Relaxed structures from a DFT study of interstitial H near the interface of SiO2 on Si(001) (model 2)

They can include metastable forms and reference structures, such as a clean host or a free molecule. Learned potentials proposed many of the starting structures, and made any amorphous part.

A periodic cell (H7O84Si167, charge +1), relaxed in r2SCAN:
258
Lattice="12.1738 0 0 0 12.1738 0 0.0833 -0.0539 29.9199" pbc="T T T"
H 12.083 8.189 0.05
Si 9.032 6.936 0.205
Si 7.025 10.747 0.564
Si 4.093 5.241 0.66
O 7.822 7.926 0.658
Si 0.93 0.411 0.818
O 8.574 5.561 0.922
O 3.847 6.793 1.042
H 3.523 1.231 1.102
Si 10.041 2.997 1.082
Si 11.134 7.747 1.088
O 2.04 11.419 1.122
Si 4.91 1.758 1.21
Si 0.004 4.077 1.223
Si 10.906 11.642 1.262
Si 7.303 8.831 1.949
O 2.982 9.098 1.867
Si 6.139 0.058 2.22
Si 8.721 4.581 2.23
Si 1.131 2.329 2.301
Si 4.737 3.756 2.36
Si 3.53 7.647 2.402
Si 2.506 10.561 2.44
Si 9.912 1.147 2.482
Si 12.046 6.062 2.452
Si 10.981 9.649 2.464
Si 6.733 4.268 3.536
Si 5.574 7.994 3.504
Si 7.924 0.659 3.641
Si 9.023 9.182 3.622
Si 4.341 11.494 3.612
Si 2.957 3.006 3.676
Si 1.788 6.674 3.695
Si 10.266 5.452 3.813
Si 0.632 10.218 3.819
Si 11.64 1.809 3.875
Si 6.125 6.123 4.896
Si 3.673 1.163 4.974
Si 7.303 2.475 4.994
Si 2.388 4.839 5.046
Si 9.636 7.344 5.042
Si 4.932 9.712 5.013
Si 8.486 10.989 5.02
Si 0.044 12.101 5.125
Si 10.968 3.654 5.156
Si 1.218 8.428 5.163
Si 4.288 5.478 6.308
Si 1.89 0.561 6.416
Si 5.482 1.826 6.352
Si 9.109 3.033 6.426
Si 7.854 6.7 6.403
Si 11.499 7.884 6.43
Si 3.099 9.091 6.402
Si 6.698 10.356 6.405
Si 10.332 11.535 6.403
Si 0.616 4.269 6.483
Si 6.094 0.009 7.741
Si 4.88 3.658 7.717
Si 3.68 7.27 7.747
Si 9.738 1.191 7.761
Si 1.25 2.397 7.77
Si 8.5 4.872 7.766
Si 12.144 6.087 7.816
Si 7.279 8.528 7.768
Si 10.937 9.725 7.78
Si 2.482 10.918 7.774
Si 7.921 0.583 9.112
Si 11.584 1.777 9.117
Si 3.067 3.036 9.117
Si 6.688 4.248 9.127
Si 1.834 6.712 9.122
Si 5.466 7.915 9.135
Si 9.108 9.118 9.126
Si 0.621 10.33 9.114
Si 4.291 11.569 9.124
Si 10.321 5.46 9.154
Si 3.671 1.203 10.495
Si 7.293 2.39 10.468
Si 10.947 3.598 10.464
Si 2.446 4.873 10.46
Si 6.102 6.098 10.48
Si 9.729 7.315 10.491
Si 1.228 8.533 10.507
Si 4.874 9.755 10.496
Si 8.53 10.946 10.491
Si 12.197 12.132 10.51
Si 9.123 2.961 11.817
Si 0.604 4.249 11.79
Si 4.277 5.481 11.823
Si 6.702 10.37 11.847
Si 1.861 0.565 11.875
Si 5.489 1.793 11.87
Si 7.917 6.727 11.855
Si 11.548 7.938 11.855
Si 3.047 9.182 11.869
Si 10.367 11.504 11.872
Si 1.255 2.441 13.14
Si 8.507 4.824 13.101
Si 12.126 6.069 13.133
Si 3.69 7.333 13.148
Si 9.722 1.137 13.214
Si 4.912 3.657 13.184
Si 7.361 8.6 13.219
Si 10.985 9.722 13.324
Si 2.435 10.944 13.348
Si 6.045 12.132 13.268
Si 1.8 6.733 14.387
Si 11.609 1.797 14.456
Si 3.087 3.037 14.502
Si 6.751 4.263 14.54
Si 10.278 5.428 14.474
Si 5.529 7.957 14.508
Si 7.884 0.525 14.606
Si 9.144 9.163 14.709
Si 4.272 11.506 14.745
Si 0.605 10.345 14.766
Si 2.542 4.974 15.699
Si 10.98 3.6 15.787
Si 6.362 6.204 15.818
Si 7.418 2.445 15.875
Si 9.408 7.113 15.881
Si 12.166 0.143 16.02
Si 3.675 1.283 15.964
Si 1.157 8.349 15.979
Si 4.868 9.576 16.101
Si 8.501 10.987 16.159
O 7.873 6.658 16.45
Si 0.613 4.478 16.968
Si 4.227 6.038 17.022
Si 11.491 7.281 17.146
Si 10.118 0.279 17.248
Si 5.572 1.988 17.2
Si 9.376 2.603 17.21
Si 3.224 8.23 17.263
Si 1.808 0.904 17.354
Si 6.747 9.975 17.537
O 12.133 5.85 17.624
O 5.324 3.348 18.062
O 6.007 0.872 18.293
H 2.18 11.955 18.254
Si 1.473 2.99 18.523
O 11.332 8.055 18.57
O 9.217 3.35 18.699
Si 4.272 4.405 18.686
O 3.036 8.555 18.876
O 2.902 3.603 19.04
Si 6.038 11.617 19.029
O 9.932 10.183 19.184
Si 7.255 8.414 19.345
O 8.814 7.875 19.446
Si 10.52 11.677 19.404
O 6.248 7.125 19.488
Si 10.225 8.657 19.549
O 4.556 11.355 19.655
O 0.531 2.908 19.857
O 12.092 11.7 19.873
O 4.884 4.924 20.095
Si 8.964 3.219 20.294
O 7.104 11.714 20.257
Si 2.963 8.331 20.468
O 7.96 1.993 20.575
Si 5.381 6.357 20.637
H 7.013 9.213 20.57
O 9.695 0.083 20.681
O 2.353 0.015 20.875
O 1.448 7.894 20.884
Si 8.158 0.462 21.049
O 8.279 4.514 21.003
O 4.062 7.25 20.989
O 10.949 8.666 21.004
Si 3.681 11.249 21
O 10.378 2.966 21.063
O 3.232 9.719 21.23
Si 0.77 12.079 21.206
Si 11.958 2.731 21.258
Si 12.206 7.904 21.637
O 0.194 1.282 21.844
O 11.753 6.347 21.76
O 6.306 5.997 21.929
Si 7.316 4.776 22.294
O 0.628 10.893 22.282
O 4.596 11.662 22.258
O 0.25 3.846 22.372
H 7.964 0.306 22.493
O 6.555 3.397 22.706
Si 11.907 5.25 22.899
O 0.197 8.514 23.174
O 8.179 5.189 23.616
Si 12.236 10.131 23.567
O 4.943 1.558 23.746
Si 4.606 -0.014 23.787
O 1 5.985 23.833
H 0.859 6.974 23.848
O 10.71 10.617 23.794
O 10.739 5.288 23.962
Si 6.093 2.631 24.059
O 3.14 11.873 24.419
Si 9.364 4.746 24.621
O 9.56 3.141 24.7
O 5.719 11.422 24.68
O 7.321 1.864 24.805
O 8.196 10.574 24.768
O 3.182 5.228 24.927
O 5.537 6.365 24.94
O 0.981 10.412 24.869
O 5.447 3.747 25.027
O 6.252 8.883 24.957
Si 9.713 11.039 25.01
O 9.65 0.491 25.156
Si 1.652 5.407 25.313
Si 8.831 1.875 25.407
Si 6.717 10.374 25.372
Si 4.702 5.087 25.46
Si 2.386 10.951 25.503
O 0.91 4.001 25.562
Si 6.009 7.595 25.88
O 3.302 9.687 25.925
O 9.197 5.419 26.08
O 1.303 6.657 26.25
O 10.298 10.166 26.234
O 2.88 2.545 26.439
Si 1.34 2.915 26.741
O 7.369 7.226 26.666
O 0.424 1.565 26.813
O 2.12 11.772 26.865
O 8.797 2.189 26.986
O 4.841 7.882 26.965
O 6.689 10.505 27.002
H 3.576 2.549 27.109
O 4.639 5.124 27.072
Si 8.236 6 27.26
Si 3.739 8.992 27.334
O 12.016 8.515 27.509
Si 11.105 9.88 27.593
Si 0.879 0.237 27.676
O 7.228 4.796 27.685
Si 1.088 7.463 27.674
O 11.985 11.217 27.85
O 5.368 2.894 28.048
O 2.427 8.311 27.996
O 1.135 3.745 28.087
Si 5.7 4.488 28.112
O 5.514 0.283 28.248
O 4.432 10.053 28.344
Si 5.855 10.86 28.381
O 9.252 0.138 28.498
Si 8.868 1.712 28.518
O 9.094 6.563 28.512
O 0.904 6.278 28.762
O 9.985 9.783 28.774
Si 5.846 1.672 29.024
O 1.262 0.758 29.159
O 7.438 1.861 29.246
Si 1.293 4.773 29.315
O 9.872 2.636 29.383
O 5.45 5.124 29.563
Si 9.375 11.093 29.605
O 2.863 4.702 29.751

A periodic cell (H7O84Si167, charge +1), relaxed in r2SCAN:
258
Lattice="12.1738 0 0 0 12.1738 0 0.0833 -0.0539 29.9199" pbc="T T T"
H 12.112 8.184 0.014
Si 9.038 6.972 0.172
Si 7.016 10.781 0.542
Si 4.136 5.313 0.623
O 7.836 7.962 0.651
Si 0.921 0.456 0.821
O 8.589 5.597 0.9
O 3.972 6.868 1.04
H 3.518 1.27 1.103
Si 10.062 3.047 1.081
Si 11.147 7.777 1.054
O 2.035 11.464 1.121
Si 4.904 1.798 1.185
Si 0.029 4.132 1.17
Si 10.897 11.682 1.248
Si 7.319 8.871 1.937
O 3 9.139 1.862
Si 6.139 0.097 2.201
Si 8.733 4.625 2.215
Si 1.132 2.381 2.289
Si 4.742 3.802 2.329
Si 12.056 6.096 2.429
Si 3.57 7.694 2.393
Si 10.993 9.68 2.436
Si 2.513 10.6 2.43
Si 9.919 1.188 2.478
Si 6.738 4.298 3.52
Si 5.598 8.038 3.516
Si 7.926 0.69 3.629
Si 9.042 9.21 3.61
Si 4.35 11.53 3.605
Si 2.969 3.042 3.658
Si 1.809 6.702 3.665
Si 10.282 5.485 3.801
Si 0.638 10.245 3.805
Si 11.649 1.846 3.869
Si 6.133 6.148 4.892
Si 3.681 1.196 4.967
Si 7.306 2.504 4.987
Si 2.398 4.868 5.034
Si 9.649 7.37 5.035
Si 4.945 9.751 5.018
Si 8.497 11.016 5.009
Si 1.234 8.449 5.143
Si 0.055 12.129 5.115
Si 10.97 3.684 5.153
Si 4.295 5.496 6.306
Si 1.901 0.579 6.413
Si 5.49 1.847 6.354
Si 9.112 3.054 6.425
Si 7.866 6.718 6.398
Si 11.517 7.9 6.42
Si 3.11 9.108 6.397
Si 6.716 10.381 6.409
Si 10.344 11.556 6.397
Si 0.626 4.287 6.475
Si 4.883 3.673 7.723
Si 3.688 7.285 7.748
Si 6.107 0.029 7.75
Si 9.746 1.208 7.76
Si 1.254 2.413 7.77
Si 8.502 4.889 7.77
Si 12.153 6.101 7.812
Si 7.288 8.541 7.768
Si 10.949 9.737 7.773
Si 2.493 10.931 7.774
Si 7.937 0.598 9.124
Si 11.59 1.786 9.123
Si 3.07 3.039 9.125
Si 6.691 4.261 9.138
Si 1.842 6.716 9.125
Si 5.477 7.918 9.14
Si 9.122 9.121 9.124
Si 0.632 10.333 9.114
Si 4.305 11.568 9.132
Si 10.331 5.466 9.153
Si 3.676 1.199 10.501
Si 7.309 2.407 10.483
Si 10.954 3.608 10.474
Si 2.448 4.877 10.47
Si 6.101 6.103 10.504
Si 9.737 7.313 10.495
Si 1.232 8.532 10.514
Si 4.884 9.747 10.511
Si 8.541 10.944 10.494
Si 12.201 12.13 10.51
Si 9.139 2.975 11.845
Si 0.609 4.252 11.807
Si 4.27 5.479 11.848
Si 1.862 0.548 11.88
Si 5.501 1.79 11.869
Si 7.933 6.714 11.87
Si 11.552 7.93 11.867
Si 3.05 9.164 11.883
Si 6.723 10.351 11.857
Si 10.376 11.49 11.881
Si 1.262 2.429 13.139
Si 9.732 1.125 13.215
Si 4.924 3.646 13.193
Si 8.525 4.831 13.155
Si 12.128 6.07 13.161
Si 3.671 7.322 13.194
Si 7.384 8.575 13.239
Si 10.985 9.701 13.347
Si 6.053 12.12 13.258
Si 2.425 10.917 13.359
Si 11.624 1.771 14.454
Si 3.097 3.009 14.499
Si 10.309 5.428 14.545
Si 1.774 6.718 14.46
Si 5.548 7.924 14.513
Si 7.891 0.502 14.596
Si 6.756 4.238 14.57
Si 4.274 11.493 14.722
Si 9.158 9.136 14.76
Si 0.596 10.308 14.801
Si 2.548 4.928 15.713
Si 10.995 3.559 15.801
Si 7.417 2.396 15.885
Si 6.359 6.175 15.85
Si 12.17 0.115 16.021
Si 3.673 1.25 15.959
Si 9.407 7.098 15.992
Si 1.14 8.335 16.097
Si 4.869 9.565 16.058
Si 8.494 10.973 16.164
O 7.869 6.633 16.508
Si 0.657 4.35 16.994
Si 4.219 6.005 17.034
Si 10.119 0.251 17.24
Si 5.561 1.945 17.205
Si 9.376 2.571 17.204
Si 11.524 7.151 17.331
Si 3.268 8.217 17.252
Si 1.83 0.812 17.365
Si 6.701 9.999 17.521
O 12.212 5.728 17.702
O 5.343 3.348 18
H 2.217 11.828 18.214
O 5.902 0.86 18.363
Si 1.503 2.864 18.566
O 9.204 3.344 18.667
Si 4.275 4.352 18.681
O 3.173 8.596 18.854
O 2.934 3.509 19.035
O 10.255 10 18.986
O 11.331 7.569 19.061
Si 5.963 11.587 19.06
Si 7.094 8.428 19.322
Si 10.584 11.574 19.343
O 6.179 7.075 19.389
O 8.68 7.965 19.536
Si 10.122 8.603 19.709
O 4.507 11.257 19.697
O 0.584 2.779 19.901
O 12.126 11.662 19.859
O 4.898 4.851 20.088
Si 8.977 3.134 20.262
O 7.036 11.642 20.28
Si 2.981 8.274 20.419
O 7.995 1.875 20.481
Si 5.373 6.303 20.591
O 1.428 7.78 20.614
H 6.744 9.176 20.552
O 9.633 11.971 20.595
Si 12.063 7.435 20.709
O 4.043 7.173 20.95
O 2.335 12.103 20.932
Si 8.161 0.357 21.012
O 10.381 2.77 20.971
O 8.333 4.439 20.984
O 10.9 8.51 21.14
Si 3.647 11.153 21.058
Si 11.951 2.607 21.284
O 3.167 9.62 21.262
Si 0.751 11.967 21.251
O 11.788 6.024 21.38
O 6.367 6.008 21.833
O 0.154 1.156 21.885
Si 7.354 4.78 22.251
O 0.577 10.739 22.266
O 4.576 11.55 22.307
O 0.158 3.709 22.394
H 8.02 0.265 22.466
O 6.569 3.418 22.643
Si 11.989 5.226 22.799
O 5.004 1.565 23.622
O 8.163 5.242 23.574
O 1.052 5.869 23.597
O 12.131 8.628 23.653
Si 12.149 10.249 23.679
Si 4.608 0.019 23.788
O 10.714 5.394 23.756
O 10.667 10.907 23.764
Si 6.074 2.695 24.008
H 0.3 8.149 24.415
O 3.138 12.03 24.436
Si 9.409 4.87 24.543
O 9.574 3.265 24.714
O 5.688 11.481 24.737
O 7.304 2.005 24.817
O 8.177 10.704 24.767
O 5.344 3.801 24.913
O 5.551 6.406 24.886
O 6.289 8.94 24.91
O 0.909 10.745 24.919
O 3.145 5.365 24.951
Si 9.684 11.203 25.013
Si 1.559 5.519 25.094
O 9.604 0.638 25.221
Si 8.809 2.031 25.432
Si 4.659 5.158 25.412
Si 6.716 10.428 25.375
Si 2.365 11.13 25.524
O 0.865 4.118 25.569
Si 6.001 7.646 25.82
O 3.234 9.809 25.88
O 9.23 5.575 25.995
O 1.155 6.792 26.037
O 10.297 10.283 26.192
O 2.872 2.623 26.259
Si 1.353 3.006 26.665
O 7.335 7.288 26.658
O 0.428 1.655 26.799
H 3.553 2.485 26.926
O 4.796 7.957 26.852
O 2.178 11.913 26.924
O 8.758 2.327 27.015
O 4.686 5.169 27.028
O 6.686 10.515 27.009
Si 8.251 6.075 27.201
Si 3.691 9.053 27.25
O 11.986 8.594 27.445
Si 1.038 7.501 27.511
Si 11.107 9.972 27.544
O 7.273 4.842 27.627
Si 0.878 0.341 27.675
O 12.004 11.295 27.823
O 2.39 8.323 27.877
O 5.425 2.924 27.997
O 1.277 3.728 28.089
Si 5.744 4.523 28.053
O 5.512 0.31 28.24
O 4.397 10.079 28.298
Si 5.823 10.879 28.364
O 9.262 0.214 28.475
Si 8.859 1.785 28.521
O 9.093 6.62 28.48
O 0.87 6.293 28.59
O 9.99 9.86 28.731
Si 5.85 1.709 28.999
O 1.227 0.839 29.177
Si 1.314 4.843 29.237
O 7.438 1.88 29.277
O 9.868 2.696 29.391
O 5.479 5.141 29.517
Si 9.371 11.157 29.568
O 2.858 4.865 29.758

A periodic cell (H7O84Si167, net moment 1 μB), relaxed in r2SCAN:
258
Lattice="12.1738 0 0 0 12.1738 0 0.0833 -0.0539 29.9199" pbc="T T T"
H 12.12 8.183 0.056
Si 9.064 6.952 0.205
Si 7.025 10.75 0.539
Si 4.104 5.25 0.667
O 7.847 7.935 0.661
Si 0.93 0.411 0.817
O 8.602 5.577 0.924
H 3.523 1.233 1.117
Si 10.057 3.011 1.089
O 3.86 6.801 1.056
Si 11.16 7.758 1.089
O 2.04 11.424 1.141
Si 4.908 1.762 1.218
Si 0.02 4.099 1.218
Si 10.905 11.646 1.258
Si 7.312 8.844 1.938
O 2.981 9.101 1.884
Si 6.143 0.055 2.212
Si 8.73 4.593 2.229
Si 1.129 2.337 2.297
Si 4.732 3.76 2.369
Si 3.536 7.651 2.413
Si 9.916 1.152 2.48
Si 12.05 6.07 2.462
Si 10.989 9.657 2.464
Si 2.508 10.566 2.453
Si 6.734 4.274 3.533
Si 5.583 8.001 3.505
Si 7.925 0.662 3.635
Si 9.027 9.189 3.619
Si 4.349 11.497 3.614
Si 2.953 3.006 3.679
Si 1.792 6.677 3.703
Si 10.268 5.459 3.819
Si 0.632 10.223 3.827
Si 11.642 1.813 3.874
Si 6.125 6.127 4.896
Si 3.673 1.164 4.975
Si 7.304 2.479 4.989
Si 9.634 7.35 5.044
Si 4.934 9.714 5.015
Si 8.487 10.994 5.016
Si 2.387 4.839 5.051
Si 0.044 12.107 5.128
Si 10.967 3.656 5.157
Si 1.217 8.431 5.167
Si 4.287 5.479 6.308
Si 1.89 0.563 6.418
Si 5.483 1.83 6.35
Si 9.107 3.034 6.426
Si 7.852 6.703 6.404
Si 11.496 7.887 6.432
Si 3.099 9.093 6.403
Si 6.7 10.359 6.404
Si 10.331 11.539 6.403
Si 0.613 4.27 6.485
Si 6.092 0.011 7.739
Si 4.878 3.659 7.717
Si 3.676 7.271 7.746
Si 9.734 1.193 7.762
Si 1.246 2.398 7.771
Si 8.496 4.873 7.765
Si 12.138 6.088 7.818
Si 7.275 8.53 7.768
Si 10.933 9.727 7.781
Si 2.479 10.919 7.775
Si 7.917 0.583 9.112
Si 11.58 1.776 9.118
Si 3.063 3.036 9.116
Si 6.684 4.248 9.126
Si 1.829 6.713 9.122
Si 5.461 7.916 9.133
Si 9.104 9.118 9.125
Si 0.617 10.331 9.115
Si 4.289 11.57 9.122
Si 10.315 5.46 9.155
Si 3.664 1.202 10.494
Si 7.285 2.388 10.467
Si 10.94 3.597 10.465
Si 2.438 4.872 10.458
Si 6.095 6.098 10.478
Si 9.722 7.315 10.491
Si 1.221 8.534 10.507
Si 4.867 9.755 10.493
Si 8.523 10.944 10.492
Si 12.191 12.132 10.511
Si 9.114 2.958 11.816
Si 0.597 4.247 11.79
Si 4.27 5.48 11.818
Si 6.693 10.365 11.845
Si 1.855 0.564 11.876
Si 5.481 1.79 11.869
Si 7.907 6.728 11.854
Si 11.541 7.936 11.855
Si 3.04 9.184 11.868
Si 10.36 11.501 11.872
Si 1.245 2.438 13.142
Si 8.497 4.823 13.094
Si 12.119 6.067 13.131
Si 3.684 7.333 13.143
Si 9.708 1.133 13.213
Si 4.899 3.655 13.177
Si 7.348 8.597 13.223
Si 10.976 9.719 13.325
Si 6.031 12.124 13.266
Si 2.426 10.942 13.351
Si 1.797 6.734 14.38
Si 11.595 1.791 14.453
Si 3.078 3.034 14.502
Si 6.737 4.264 14.529
Si 10.268 5.424 14.468
Si 5.514 7.955 14.513
Si 7.868 0.514 14.601
Si 9.132 9.162 14.708
Si 0.594 10.343 14.768
Si 4.264 11.497 14.752
Si 2.538 4.977 15.693
Si 10.966 3.596 15.78
Si 6.348 6.198 15.818
Si 7.396 2.441 15.853
Si 9.398 7.109 15.875
Si 12.144 0.14 16.021
Si 3.663 1.278 15.963
Si 1.154 8.344 15.973
Si 4.855 9.565 16.118
Si 8.484 10.981 16.162
O 7.864 6.649 16.439
Si 0.605 4.478 16.953
Si 4.217 6.026 17.033
Si 11.483 7.284 17.134
Si 5.562 1.982 17.198
Si 9.346 2.6 17.189
Si 10.097 0.272 17.256
Si 1.79 0.903 17.346
Si 3.205 8.218 17.291
Si 6.744 9.95 17.547
O 12.12 5.849 17.605
O 5.307 3.323 18.085
O 6.031 0.842 18.249
H 2.157 11.945 18.235
Si 1.451 2.99 18.512
O 11.334 8.085 18.533
O 9.129 3.373 18.648
Si 4.258 4.393 18.702
O 2.993 8.529 18.895
O 2.88 3.598 19.039
Si 6.019 11.602 19.02
O 9.889 10.16 19.185
O 8.832 7.836 19.425
Si 7.277 8.381 19.351
Si 10.479 11.651 19.414
O 6.253 7.109 19.492
Si 10.237 8.64 19.558
O 4.523 11.378 19.617
O 0.463 2.906 19.796
O 12.05 11.668 19.868
O 4.867 4.926 20.102
Si 8.894 3.208 20.247
O 7.057 11.692 20.268
O 7.881 1.98 20.502
Si 2.936 8.331 20.504
H 7.054 9.192 20.57
O 9.638 0.07 20.671
Si 5.375 6.357 20.651
O 2.32 0.03 20.802
O 1.438 7.913 20.947
Si 8.107 0.47 21.034
O 10.302 2.882 20.967
O 8.237 4.502 20.974
O 4.068 7.265 20.989
O 10.966 8.656 20.99
Si 3.65 11.277 20.97
Si 11.886 2.737 21.207
O 3.244 9.74 21.214
Si 0.746 12.091 21.183
Si 12.193 7.899 21.729
O 0.152 1.293 21.784
O 11.717 6.359 21.797
O 6.306 5.999 21.937
O 4.551 11.733 22.223
O 0.127 3.837 22.298
Si 7.337 4.791 22.306
O 0.66 10.956 22.303
H 7.918 0.357 22.482
O 6.585 3.417 22.751
Si 12.012 5.276 22.947
O 0.109 8.611 23.193
O 8.247 5.228 23.58
Si 12.223 10.19 23.57
O 1.154 5.781 23.714
H 3.191 8.001 23.701
Si 4.592 0.015 23.767
O 4.958 1.581 23.758
O 10.713 10.74 23.791
O 10.816 5.295 24.015
Si 6.112 2.642 24.096
O 3.135 11.915 24.418
Si 9.424 4.788 24.61
O 5.705 11.401 24.618
O 9.544 3.173 24.721
O 7.329 1.845 24.827
O 8.202 10.642 24.765
O 6.316 8.882 24.949
O 0.964 10.478 24.882
O 3.238 5.207 25.014
O 5.607 6.354 24.958
Si 9.723 11.093 25.023
O 5.498 3.745 25.094
O 9.666 0.536 25.227
Si 1.654 5.401 25.187
Si 6.722 10.395 25.343
Si 8.833 1.913 25.437
Si 4.745 5.097 25.503
Si 2.385 10.978 25.493
O 0.971 3.978 25.607
Si 6.045 7.604 25.882
O 3.323 9.719 25.887
O 9.201 5.457 26.071
O 1.285 6.621 26.193
O 10.298 10.177 26.223
O 2.911 2.452 26.557
O 7.38 7.251 26.722
O 0.447 1.557 26.815
Si 1.375 2.91 26.766
O 4.856 7.91 26.934
O 2.146 11.756 26.887
O 8.769 2.231 27.018
O 6.667 10.542 26.975
O 4.727 5.163 27.12
H 3.623 2.656 27.174
Si 8.277 6.026 27.272
Si 3.732 9.001 27.29
O 12.016 8.502 27.491
Si 1.092 7.433 27.584
Si 11.123 9.873 27.568
Si 0.897 0.233 27.67
O 7.304 4.816 27.761
O 11.999 11.211 27.848
O 2.423 8.302 27.928
O 5.43 2.92 28.079
O 1.14 3.693 28.144
Si 5.769 4.512 28.154
O 5.503 0.296 28.263
O 4.418 10.055 28.325
Si 5.833 10.87 28.356
O 9.279 0.151 28.492
Si 8.874 1.721 28.532
O 9.152 6.593 28.518
O 0.919 6.281 28.729
O 10.001 9.785 28.76
Si 5.861 1.676 29.041
O 1.266 0.745 29.166
O 7.455 1.822 29.295
Si 1.308 4.789 29.297
O 9.877 2.647 29.398
O 5.491 5.127 29.613
Si 9.39 11.093 29.582
O 2.88 4.722 29.749
